Relaxed surfaces of BaMn2O3 (Immm)

Miller indices refer to the conventional cell with roughly a = 3.6 Å, b = 4.4 Å, c = 11.0 Å. A slab's termination, or an adsorbate's site, needn't be the most stable one. Unless it was free, the lattice is the bulk crystal's, which may come from another functional.

A (010) slab with H added as an adsorbate (8 Ba, 1 H, 16 Mn and 24 O atoms, net moment 1 μB), relaxed in r2SCAN with the first 24 atoms held:
49
Lattice="7.0646 0 0 0 10.8606 0 0 0 22.3502" pbc="T T F"
O 1.751 2.285 6.628
O 5.283 2.285 6.628
O 1.751 8.576 6.628
O 5.283 8.576 6.628
Ba 0.065 0 6.721
Ba 3.597 0 6.721
Mn 3.509 3.463 6.7
Mn 7.041 3.463 6.7
Mn 3.509 7.397 6.7
Mn 7.041 7.397 6.7
O 3.517 5.43 6.871
O 7.049 5.43 6.871
O 1.826 0 8.676
O 5.358 0 8.676
Mn 1.806 2.068 8.795
Mn 5.338 2.068 8.795
Ba 1.759 5.43 8.838
Ba 5.291 5.43 8.838
Mn 1.806 8.792 8.795
Mn 5.338 8.792 8.795
O 0.03 3.192 8.87
O 3.562 3.192 8.87
O 0.03 7.669 8.87
O 3.562 7.669 8.87
Ba 0.067 0.001 11.002
Ba 3.61 0 11.001
O 5.336 2.23 10.956
Mn 0.023 3.36 11.043
Mn 3.565 3.363 11.045
O 1.8 8.636 10.977
O 5.333 8.615 10.974
O 1.804 2.218 11.058
Mn 0.031 7.5 11.058
Mn 3.549 7.501 11.059
O 0.004 5.433 11.17
O 3.534 5.436 11.171
O 1.844 0.025 12.94
O 5.378 0 12.96
Mn 5.384 1.964 13.138
Ba 1.765 5.381 13.14
Ba 5.298 5.445 13.116
Mn 1.855 8.897 13.146
Mn 5.389 8.897 13.147
Mn 1.854 1.936 13.189
O 0.085 3.138 13.154
O 3.597 3.131 13.159
O 0.085 7.724 13.217
O 3.612 7.726 13.217
H 1.829 1.902 14.776

A (010) slab with H added as an adsorbate (8 Ba, 1 H, 16 Mn and 24 O atoms), relaxed in r2SCAN with the first 24 atoms held:
49
Lattice="7.0646 0 0 0 10.8606 0 0 0 22.3502" pbc="T T F"
O 1.751 2.285 6.628
O 5.283 2.285 6.628
O 1.751 8.576 6.628
O 5.283 8.576 6.628
Ba 0.065 0 6.721
Ba 3.597 0 6.721
Mn 3.509 3.463 6.7
Mn 7.041 3.463 6.7
Mn 3.509 7.397 6.7
Mn 7.041 7.397 6.7
O 3.517 5.43 6.871
O 7.049 5.43 6.871
O 1.826 0 8.676
O 5.358 0 8.676
Mn 1.806 2.068 8.795
Mn 5.338 2.068 8.795
Ba 1.759 5.43 8.838
Ba 5.291 5.43 8.838
Mn 1.806 8.792 8.795
Mn 5.338 8.792 8.795
O 0.03 3.192 8.87
O 3.562 3.192 8.87
O 0.03 7.669 8.87
O 3.562 7.669 8.87
Ba 0.043 0 10.873
Ba 3.613 0 10.972
O 1.821 2.148 11.013
O 5.334 2.206 10.968
Mn 0.025 3.368 11.032
Mn 3.567 3.371 11.033
Mn 0.025 7.493 11.032
Mn 3.567 7.489 11.033
O 1.821 8.713 11.013
O 5.334 8.655 10.968
O 0.01 5.43 11.177
O 3.541 5.43 11.185
O 5.479 0 12.994
Mn 5.4 1.977 13.135
Mn 1.873 2.133 13.148
Mn 1.873 8.727 13.148
Mn 5.4 8.884 13.135
O 0.084 3.14 13.194
O 3.638 3.128 13.2
Ba 1.775 5.43 13.162
Ba 5.314 5.43 13.174
O 0.084 7.72 13.194
O 3.638 7.733 13.2
O 1.559 0 13.286
H 0.668 0 13.68

A (010) slab with H added as an adsorbate (8 Ba, 1 H, 16 Mn and 24 O atoms, net moment 1 μB), relaxed in r2SCAN with the first 24 atoms held:
49
Lattice="7.0646 0 0 0 10.8606 0 0 0 22.3502" pbc="T T F"
O 1.751 2.285 6.628
O 5.283 2.285 6.628
O 1.751 8.576 6.628
O 5.283 8.576 6.628
Ba 0.065 0 6.721
Ba 3.597 0 6.721
Mn 3.509 3.463 6.7
Mn 7.041 3.463 6.7
Mn 3.509 7.397 6.7
Mn 7.041 7.397 6.7
O 3.517 5.43 6.871
O 7.049 5.43 6.871
O 1.826 0 8.676
O 5.358 0 8.676
Mn 1.806 2.068 8.795
Mn 5.338 2.068 8.795
Ba 1.759 5.43 8.838
Ba 5.291 5.43 8.838
Mn 1.806 8.792 8.795
Mn 5.338 8.792 8.795
O 0.03 3.192 8.87
O 3.562 3.192 8.87
O 0.03 7.669 8.87
O 3.562 7.669 8.87
Ba 3.601 0.039 10.938
O 1.807 2.228 10.943
O 5.323 2.239 10.945
O 1.76 8.559 10.9
O 5.378 8.551 10.916
Ba 0.067 0.036 11.016
Mn 0.028 3.402 11.033
Mn 3.55 7.417 11.033
Mn 0.033 7.549 10.998
Mn 3.554 3.404 11.056
O 3.539 5.422 11.085
O 0.016 5.528 11.132
O 0.053 7.819 12.84
O 1.861 10.843 12.911
O 5.358 10.856 12.916
Mn 1.869 1.957 13.111
Mn 5.362 1.969 13.12
O 0.076 3.07 13.106
Mn 1.921 8.9 13.07
Mn 5.266 8.923 13.09
O 3.6 3.119 13.199
O 3.599 7.728 13.159
Ba 1.725 5.371 13.294
Ba 5.336 5.404 13.282
H 7.064 5.701 15.059

A (010) slab (8 Ba, 16 Mn and 24 O atoms), relaxed in r2SCAN with the first 24 atoms held:
48
Lattice="7.0646 0 0 0 10.8606 0 0 0 22.3502" pbc="T T F"
O 1.751 2.285 6.628
O 5.283 2.285 6.628
O 1.751 8.576 6.628
O 5.283 8.576 6.628
Ba 0.065 0 6.721
Ba 3.597 0 6.721
Mn 3.509 3.463 6.7
Mn 7.041 3.463 6.7
Mn 3.509 7.397 6.7
Mn 7.041 7.397 6.7
O 3.517 5.43 6.871
O 7.049 5.43 6.871
O 1.826 0 8.676
O 5.358 0 8.676
Mn 1.806 2.068 8.795
Mn 5.338 2.068 8.795
Ba 1.759 5.43 8.838
Ba 5.291 5.43 8.838
Mn 1.806 8.792 8.795
Mn 5.338 8.792 8.795
O 0.03 3.192 8.87
O 3.562 3.192 8.87
O 0.03 7.669 8.87
O 3.562 7.669 8.87
Ba 0.073 -0.001 11.013
Ba 3.605 0 11.013
O 1.8 2.24 10.982
O 5.332 2.234 10.977
O 1.8 8.625 10.979
O 5.332 8.62 10.981
Mn 0.023 3.362 11.056
Mn 3.557 3.361 11.056
Mn 0.025 7.499 11.056
Mn 3.555 7.499 11.056
O 0.006 5.432 11.178
O 3.536 5.431 11.178
O 1.847 0.002 12.978
O 5.379 10.858 12.978
Mn 1.856 1.969 13.149
Ba 1.767 5.436 13.13
Ba 5.299 5.426 13.132
Mn 5.388 8.89 13.149
Mn 5.389 1.965 13.15
O 0.079 3.145 13.219
O 3.617 3.143 13.22
O 0.084 7.716 13.224
O 3.611 7.714 13.224
Mn 1.856 8.895 13.152
